Relaxed structures: amorphous Al58Si34Ti8 oxide

A learned potential made each cell by melting and quenching, and DFT then relaxed it at 0 K.

A cell of the glass, with its volume free (Al22O65Si13Ti3), relaxed in r2SCAN+rVV10:
103
Lattice="10.5661 0 0 0 10.5661 0 0 0 10.5661" pbc="T T T"
O 5.686 6.387 0.04
Si 1.363 7.543 0.044
O 8.341 5.696 0.087
O 4.823 3.256 0.186
O 8.339 8.358 0.573
O 10.564 7.011 0.894
Al 6.977 6.07 1.154
O 9.387 3.547 1.282
Si 0.471 3.761 1.332
Al 0.872 0.875 1.445
Si 3.764 10.326 1.407
O 7.319 1.961 1.547
Al 5.875 2.959 1.485
O 4.366 8.805 1.612
O 2.253 7.116 1.677
O 9.75 0.573 1.924
O 1.26 2.515 1.872
O 2.27 10.53 1.924
O 6.793 4.482 1.966
O 4.758 0.752 2.325
Al 8.383 8.558 2.31
Si 8.251 0.903 2.395
O 0.665 4.997 2.419
Si 3.636 7.64 2.445
Al 8.244 3.59 2.616
Al 0.56 6.946 2.567
O 7.313 7.174 2.641
O 7.616 10.047 2.757
O 3.027 4.828 3.142
O 4.818 6.585 3.096
O 10.009 8.39 3.107
O 5.226 3.086 3.174
Al 4.63 4.764 3.636
Si 4.754 1.582 3.725
O 8.353 2.023 3.683
O 2.901 8.377 3.668
O 8.985 4.64 3.78
Si 1.605 4.936 3.805
O 0.849 0.587 3.977
O 3.231 1.958 4.138
Al 6.213 7.396 4.089
O 1.031 6.433 4.269
Al 10.47 9.703 4.263
O 5.568 8.87 4.614
Si 2.088 1.089 4.806
O 5.656 1.029 4.92
O 1.427 3.853 4.91
Si 2.626 8.741 5.173
O 9.262 10.53 5.219
O 4.926 4.845 5.34
O 0.966 8.723 5.347
Al 8.734 1.649 5.384
Si 9.081 4.464 5.36
O 2.951 10.356 5.407
O 6.964 6.674 5.563
Al 5.781 10.056 5.842
O 9.825 2.995 5.858
O 7.597 4.065 5.877
Al 0.139 7.143 5.995
O 9.86 5.602 6.11
O 3.386 7.87 6.225
O 1.754 1.649 6.34
Al 0.961 3.266 6.438
Ti 6.204 5.08 6.524
O 9.268 8.13 6.463
O 7.141 9.396 6.816
O 7.967 1.29 6.91
Al 8.895 9.919 6.867
Al 7.556 7.652 7.054
Al 3.024 0.559 7.258
O 4.7 10.392 7.27
O 1.306 6.849 7.367
O 1.327 4.213 7.799
O 6.281 3.684 7.909
O 6.339 6.478 7.92
Al 2.759 7.95 7.852
O 2.186 9.705 7.953
O 10.12 10.551 8.029
Al 7.4 2.355 8.159
O 3.599 1.915 8.28
Si 0.981 5.617 8.493
O 4.332 5.027 8.644
O 4.136 7.655 8.829
O 8.165 8.058 8.794
O 9.937 5.696 8.872
Ti 4.686 3.221 8.972
Ti 5.126 0.102 9.111
O 6.137 1.59 9.136
O 8.884 2.756 9.137
Si 5.108 6.419 9.1
Al 0.919 9.773 9.226
Al 9.628 1.086 9.358
O 0.111 8.191 9.45
O 1.904 6.29 9.679
O 6.118 9.348 9.82
O 8.311 0.111 9.899
Si 7.707 9.207 9.882
Al 9.377 4.317 10.034
Al 9.317 7.111 9.959
O 0.56 0.709 10.225
O 0.581 4.121 10.352
O 2.093 8.957 10.422
O 3.981 0.305 10.465

A cell of the glass, with its volume free (Al22O65Si13Ti3), relaxed in r2SCAN+rVV10:
103
Lattice="10.6104 0 0 0 10.6104 0 0 0 10.6104" pbc="T T T"
O 1.381 7.781 0.173
O 6.551 9.558 0.323
O 6.17 5.011 0.385
O 9.725 1.419 0.481
Al 8.237 2.368 0.496
Si 7.667 8.357 0.47
O 9.101 9.052 0.547
O 8.63 4.088 0.717
Al 5.962 0.488 0.947
Al 0.974 6.469 1.304
O 1.726 4.828 1.399
O 9.906 6.145 1.441
O 0.64 9.967 1.513
O 7.227 1.62 1.671
O 7.272 7.602 1.855
Al 10.558 0.93 1.987
Si 9.103 4.936 2.095
O 1.183 2.136 2.184
Al 6.122 4.857 2.193
O 5.13 0.666 2.515
O 3.027 9.349 2.494
O 1.198 7.526 2.726
Si 1.464 9.182 2.698
O 7.709 5.189 2.806
O 5.27 6.192 2.924
O 10.002 3.95 2.998
O 5.627 3.402 3.069
Ti 1.519 3.6 3.089
Si 6.344 7.366 3.15
Al 4.389 9.937 3.319
Al 6.557 1.649 3.382
O 3.159 3.009 3.473
O 5.667 8.79 3.541
O 9.712 1.096 3.553
O 0.875 9.672 4.111
Si 4.495 3.309 4.248
O 1.987 5.328 4.189
O 7.073 0.316 4.312
Al 9.562 2.804 4.305
Al 0.964 6.76 4.332
O 7.736 2.79 4.395
O 7.23 7.386 4.539
O 9.968 6.496 4.712
O 0.707 2.913 4.752
Al 7.077 9.34 4.823
Al 10.086 10.445 4.827
O 5.06 1.985 5.05
O 3.913 9.968 5.08
O 8.906 9.173 5.191
O 4.317 4.506 5.336
Al 8.754 7.397 5.427
Al 3.143 5.889 5.487
O 2.112 7.456 5.466
Si 7.589 3.325 5.95
O 0.025 0.88 6.139
O 2.61 1.714 6.055
O 9.178 3.739 6.06
Al 3.234 8.593 6.141
Ti 4.102 0.833 6.176
Si 1.037 2.146 6.159
O 4.455 7.224 6.165
O 6.562 4.46 6.338
O 6.381 9.124 6.427
O 7.401 2.065 6.951
Al 4.943 4.406 7.107
O 2.818 5.208 7.124
O 8.067 7.055 7.055
Ti 6.079 7.282 7.234
O 2.699 9.856 7.26
O 0.902 3.167 7.379
O 0.143 5.796 7.473
Al 9.998 4.063 7.644
O 5.106 0.481 7.829
O 4.668 2.927 7.949
Si 1.672 5.904 8.042
Al 6.407 9.873 8.024
O 5.373 5.656 8.33
Si 8.022 1.671 8.385
Al 9.223 6.774 8.411
O 2.338 7.384 8.352
O 7.833 0.085 8.543
O 9.575 2.227 8.5
O 5.808 8.302 8.613
O 8.825 4.989 8.753
Si 2.362 10.357 8.774
O 2.919 1.251 8.863
Si 4.5 1.668 8.919
O 10.198 8.085 8.864
O 0.8 10.536 9.359
O 7.362 2.502 9.61
O 1.491 5.304 9.552
Al 0.184 1.637 9.651
O 3.139 9.373 9.797
Si 2.783 7.797 9.883
Al 4.742 5.427 10.001
O 7.852 7.019 10.002
O 1.253 2.825 10.222
Al 7.764 5.21 10.154
O 5.083 1.337 10.337
O 3.677 4.068 10.311
Al 10.585 9.012 10.271
Si 2.09 4.124 10.515
O 3.878 6.848 10.52

A cell of the glass, with its volume free (Al22O65Si13Ti3), relaxed in r2SCAN+rVV10:
103
Lattice="10.6782 0 0 0 10.6782 0 0 0 10.6782" pbc="T T T"
Al 10.036 6.075 0.133
Al 5.435 7.561 0.076
O 6.902 9.087 0.43
Al 8.658 8.794 0.508
O 2.498 4.204 0.634
O 6.473 6.031 0.678
O 0.371 10.602 0.67
O 5.381 3.175 0.754
O 2.344 8.805 0.876
O 9.123 7.248 0.998
O 6.126 0.607 1.227
Al 2.998 7.232 1.272
Al 1.954 10.488 1.358
O 10.552 5.042 1.591
O 4.606 7.758 1.754
O 8.727 10 1.805
Si 5.43 1.955 1.874
Al 1.562 4.547 2.02
Al 6.854 9.79 2.229
O 3.889 1.681 2.33
Al 7.118 6.317 2.284
O 2.231 6.191 2.489
O 7.061 8.009 2.771
O 8.28 5.275 2.947
O 1.714 3.091 2.975
Si 9.834 5.401 3.109
O 1.883 10.596 3.083
O 9.863 1.322 3.318
O 6.23 2.286 3.279
Al 5.339 7.902 3.329
Si 9.215 10.512 3.277
O 5.716 5.998 3.434
O 5.424 9.737 3.373
Si 3.152 2.601 3.488
O 4.051 3.993 3.497
O 10.596 6.6 3.821
O 7.719 10.527 3.913
O 10.343 4.132 4.001
O 10.283 9.573 4.021
Al 1.63 6.717 4.139
Si 1.206 9.772 4.287
Ti 9.899 2.567 4.61
Ti 4.588 5.252 4.64
O 1.881 8.361 4.562
Si 6.608 2.565 4.83
O 4.417 7.467 4.817
O 3.267 1.97 4.944
Al 6.199 10.299 4.853
O 8.194 2.718 5.006
O 2.577 5.566 5.11
O 5.976 3.947 5.429
O 4.157 10.023 5.626
O 1.385 0.033 5.691
O 6.236 1.186 5.759
O 6.331 8.898 5.931
Al 3.085 0.651 6.033
Si 4.664 8.533 6.018
O 10.572 2.216 6.402
O 4.445 5.078 6.743
Al 2.657 5.136 6.838
O 9.961 4.903 6.852
O 9.737 9.929 6.942
Al 0.241 0.522 7.013
O 1.685 3.785 7.33
Si 5.869 4.432 7.292
Si 0.102 3.625 7.394
O 7.233 5.327 7.399
O 8.192 7.81 7.545
O 4.666 8.01 7.501
O 3.129 0.881 7.711
Al 6.544 1.106 7.651
O 5.914 2.845 7.711
Al 8.886 6.025 7.668
O 2.201 6.399 7.846
Al 6.422 8.361 7.84
O 8.192 1.625 7.919
O 10.475 7.467 7.957
Si 9.452 8.758 7.956
O 6.644 10.082 8.383
O 0.49 0.645 8.718
Si 1.275 7.281 8.743
O 10.114 3.233 8.832
O 1.831 8.782 8.849
O 5.591 4.767 9.129
Al 3.512 1.471 9.245
Si 8.735 2.432 9.202
O 6.445 7.303 9.274
O 5.398 1.206 9.416
O 3.801 3.178 9.389
O 8.863 5.76 9.471
Al 5.828 2.978 9.587
O 9.442 9.398 9.583
Al 7.063 5.669 9.679
O 7.576 3.354 9.851
Si 10.31 0.234 9.992
Al 2.968 9.39 9.961
O 4.666 9.131 10.073
Al 5.977 10.329 10.137
O 0.88 6.597 10.165
O 9.123 1.287 10.309
O 2.875 0.429 10.539
Ti 4.023 4.548 10.596
O 3.827 6.436 10.554

A cell of the glass, with its volume free (Al22O65Si13Ti3), relaxed in r2SCAN+rVV10:
103
Lattice="10.7285 0 0 0 10.7285 0 0 0 10.7285" pbc="T T T"
O 0.791 6.423 0.128
O 9.311 0.086 0.238
Al 2.489 5.683 0.215
O 2.218 3.889 0.292
O 4.651 2.506 0.492
Si 5.685 1.302 0.63
Ti 8.624 4.196 0.59
Al 9.181 8.994 0.801
O 9.729 2.835 0.87
O 4.102 5.279 0.875
Al 3.746 10.099 0.918
Al 10.418 1.309 1.099
O 2.798 7.298 1.123
Ti 4.689 7.112 1.233
O 9.274 5.707 1.357
Al 3.809 3.634 1.498
O 7.053 4.103 1.547
Si 10.599 6.575 1.494
O 10.426 8.17 1.843
O 3.114 0.563 1.98
O 4.554 8.931 2.036
O 5.944 0.813 2.137
O 8.119 9.411 2.116
O 5.977 6.479 2.358
O 0.587 1.215 2.555
Si 6.311 4.929 2.69
O 0.747 5.808 2.673
Si 2.134 1.4 2.926
O 2.753 2.97 2.917
O 4.934 4.083 2.94
Al 7.122 10.649 2.962
O 2.169 8.884 3.547
O 8.416 0.861 3.61
Al 8.633 8.784 3.717
Al 3.84 8.982 3.652
O 8.738 7.07 3.826
O 7.038 5.027 4.14
Si 1.184 5.595 4.181
Al 3.931 3.766 4.343
O 2.793 5.366 4.295
O 7.034 9.443 4.29
O 2.292 0.873 4.473
Al 0.805 8.742 4.479
O 9.109 3.074 4.584
O 9.961 9.435 4.685
Si 7.84 6.233 4.829
O 4.59 7.748 4.753
O 4.561 10.215 4.778
Si 8.62 1.575 5.01
O 4.452 2.247 5.002
O 0.769 6.97 5.016
O 0.486 4.443 5.082
Si 3.734 0.846 5.225
Al 3.837 6.338 5.48
Al 5.861 8.868 5.456
Si 9.731 4.098 5.626
O 4.655 4.803 5.723
O 7.011 7.281 5.776
O 8.809 5.421 5.89
O 7.321 1.585 5.964
O 9.818 1.023 6.062
O 1.081 8.975 6.313
Al 10.324 10.053 6.591
O 2.731 6.872 6.683
Si 1.221 7.352 6.671
O 3.438 0.716 6.802
O 9.527 3.532 7.143
O 6.355 9.246 7.131
Al 7.674 8.055 7.288
Al 5.127 4.504 7.404
O 9.21 8.929 7.4
Al 7.048 2.066 7.585
O 6.789 3.854 7.61
Al 10.206 1.882 7.741
O 0.213 6.733 7.708
O 0.334 0.296 7.998
Si 4.002 1.623 8.011
O 4.045 3.227 7.979
Al 8.316 4.891 7.954
O 5.03 6.144 8.003
O 8.27 6.653 8.122
O 5.585 1.094 8.185
O 0.758 2.896 8.529
O 4.325 8.825 8.528
O 8.551 1.486 8.566
Al 9.869 7.763 8.733
Al 5.675 9.974 8.756
Si 4.368 7.268 8.959
O 2.926 1.15 9.148
O 0.643 8.775 9.306
O 2.864 6.751 9.442
O 7.313 10.013 9.435
Al 1.362 10.452 9.375
O 8.572 4.378 9.579
Ti 1.805 2.529 9.841
Si 8.111 0.574 9.904
O 9.061 7.943 10.241
O 5.318 7.392 10.32
Al 1.805 7.978 10.414
O 0.914 1.084 10.558
O 2.485 9.612 10.56
O 5.041 10.702 10.56
O 7.128 1.634 10.652

A cell of the glass, with its volume free (Al22O63Si12Ti3), relaxed in r2SCAN+rVV10:
100
Lattice="10.5994 0 0 0 10.5994 0 0 0 10.5994" pbc="T T T"
Al 8.691 7.041 0.118
O 10.091 3.278 0.44
Al 0.596 8.199 0.432
O 5.286 0.619 0.509
O 9.343 8.789 0.462
O 2.416 7.399 0.602
O 5.465 8.558 0.573
Si 6.31 9.903 0.558
Al 0.811 4.316 0.84
Al 3.777 8.561 0.946
O 9.528 0.759 1.076
Al 5.909 2.224 1.057
O 7.583 6.246 1.149
O 7.567 2.477 1.182
O 2.42 3.917 1.207
O 10.37 6.799 1.203
O 2.679 1.167 1.375
Si 9.165 2.33 1.352
O 1.076 9.587 1.365
Si 9.024 9.931 1.599
O 7.398 9.885 1.757
Si 2.166 10.442 2.199
O 3.437 9.446 2.393
Al 3.231 3.147 2.471
O 0.222 4.865 2.545
O 4.885 2.197 2.575
Si 7.276 6.295 2.718
Si 10.241 6.375 2.783
O 9.586 2.563 2.925
O 6.263 7.488 3.055
O 9.593 9.546 3.094
O 6.759 4.901 3.338
O 8.778 6.568 3.38
O 6.189 0.047 3.707
O 1.48 0.169 3.686
O 1.999 2.875 3.741
O 4.025 4.313 3.707
O 0.57 7.345 3.768
Si 5.258 1.281 3.935
Al 6.229 8.911 3.988
Ti 10.592 3.527 4.052
Ti 0.376 9.256 4.243
Al 5.659 4.196 4.399
O 3.856 0.825 4.644
O 6.157 2.427 4.775
O 1.202 5.083 4.872
Al 2.8 4.365 4.986
O 9.337 4.364 5.026
O 4.811 8.794 5.043
Al 2.104 1.653 5.053
O 2.071 8.608 5.228
O 0.316 2.14 5.39
O 7.307 8.621 5.355
Ti 1.548 6.794 5.517
Al 3.436 9.765 5.637
O 10.163 9.34 5.861
O 3.179 5.978 5.973
O 2.995 2.988 6.094
O 5.281 4.47 6.109
O 8.339 0.777 6.161
Al 8.37 9.619 6.283
O 2.238 0.458 6.377
Al 7.045 2.011 6.376
Si 9.091 4.56 6.63
Al 5.7 8.511 6.582
Al 9.766 1.785 6.67
O 8.442 3.034 6.936
O 8.051 5.725 6.909
O 0.513 7.035 7.009
Al 4.459 3.094 7.063
Al 4.516 5.774 7.122
O 4.105 9.264 7.268
O 5.659 1.926 7.373
O 5.749 6.947 7.427
O 10.437 4.578 7.509
O 6.787 9.574 7.5
Al 0.131 8.616 7.787
Si 1.683 0.658 7.914
O 0.195 1.233 7.939
O 9.103 9.283 8.02
O 1.542 9.615 8.221
O 4.106 4.376 8.3
Al 7.359 6.141 8.457
Al 0.058 5.923 8.648
Al 3.122 8.809 8.597
O 3.073 7.039 8.673
Si 7.657 9.204 8.797
O 2.772 1.311 8.917
O 6.412 4.948 9.286
O 0.365 7.699 9.341
O 9.051 5.934 9.379
O 7.459 7.723 9.385
Si 4.976 4.476 9.738
O 1.334 5.329 9.903
O 7.275 10.282 9.898
Si 2.717 6.235 10.064
O 3.369 9.627 10.14
Al 3.534 0.801 10.425
O 4.909 3.081 10.539
O 4.117 5.599 10.546

A cell of the glass, with its volume free (Al22O65Si13Ti3), relaxed in r2SCAN+rVV10:
103
Lattice="10.8075 0 0 0 10.8075 0 0 0 10.8075" pbc="T T T"
O 0.929 10.006 0.008
Al 0.004 0.69 0.589
O 1.255 7.394 0.58
O 4.01 2.092 0.676
O 10.789 2.597 0.74
O 6.491 8.098 0.916
O 1.474 4.755 0.965
O 8.199 2.634 1.157
O 3.415 9.494 1.25
Si 1.905 9.966 1.336
O 4.278 6.827 1.375
Al 3.279 5.423 1.46
O 9.742 0.076 1.745
O 1.642 0.737 1.699
Si 0.565 3.679 1.853
Si 5.584 7.377 2.024
Al 4.847 2.336 2.142
O 5.309 0.445 2.344
O 4.321 4.216 2.294
Al 1.038 7.336 2.298
O 9.981 4.246 2.5
O 1.13 9.101 2.513
Al 4.229 9.923 2.716
O 6.366 6.147 2.759
O 1.492 3.034 2.945
Al 8.314 2.986 2.869
O 2.384 6.372 2.958
O 6.546 2.365 3.115
Al 2.203 1.43 3.329
O 5.282 8.511 3.277
O 10.586 6.762 3.368
Al 9.241 10.801 3.358
Si 6.349 0.759 3.596
O 3.791 2.209 3.636
O 7.553 10.539 3.627
O 2.921 10.461 3.769
O 9.215 1.8 3.884
Al 4.007 3.901 3.998
O 8.029 4.542 3.952
Al 9.825 5.214 4.049
Si 6.682 5.445 4.159
Al 1.212 9.904 4.208
O 10.132 9.577 4.379
O 0.903 0.897 4.469
Ti 2.462 6.648 4.847
O 5.462 0.639 4.9
O 5.48 4.558 4.897
O 2.797 4.702 4.897
Al 10.397 7.878 4.913
O 1.421 8.223 4.911
O 10.696 3.893 5.04
Al 5.55 8.002 5.037
Al 10.471 2.06 5.132
O 6.831 6.756 5.162
O 9.354 6.447 5.319
O 4.054 7.167 5.26
Al 1.417 4.222 5.853
O 1.2 5.917 6.29
O 5.768 9.144 6.307
Al 4.94 10.758 6.342
Al 8.125 6.436 6.587
O 1.964 2.872 6.722
O 10.153 1.679 6.75
Al 5.473 4.478 6.809
O 10.535 8.147 6.853
O 3.366 10.674 6.994
O 5.541 2.789 7.072
O 7.023 5.215 7.223
O 8.024 8.111 7.26
O 6.217 0.385 7.513
Al 0.101 6.441 7.543
Al 6.943 9.563 7.668
O 4.267 5.281 7.779
O 9.307 5.823 7.846
Si 9.413 8.812 7.844
O 8.784 10.319 7.793
Al 9.283 1.239 8.123
Si 6.37 1.911 8.123
O 7.907 2.312 8.238
Si 1.925 2.513 8.285
Si 2.645 10.566 8.431
O 1.472 0.937 8.521
O 2.038 9.074 8.653
O 3.408 2.595 8.953
O 1.034 6.422 9.036
O 1.073 3.647 9.069
Ti 7.841 5.1 9.082
Si 4.709 5.534 9.319
O 9.984 8.487 9.311
O 6.677 9.165 9.317
O 3.683 0.12 9.64
O 5.778 1.783 9.619
O 6.074 4.651 9.606
O 5.123 7.086 9.574
O 7.699 6.716 9.847
Ti 0.918 8.242 9.836
O 9.677 1.334 9.928
Si 4.215 1.628 9.983
O 9.095 4.104 10
Al 1.653 5.02 9.951
Si 6.487 7.807 10.109
O 3.41 5.207 10.326
Si 9.255 2.722 10.782
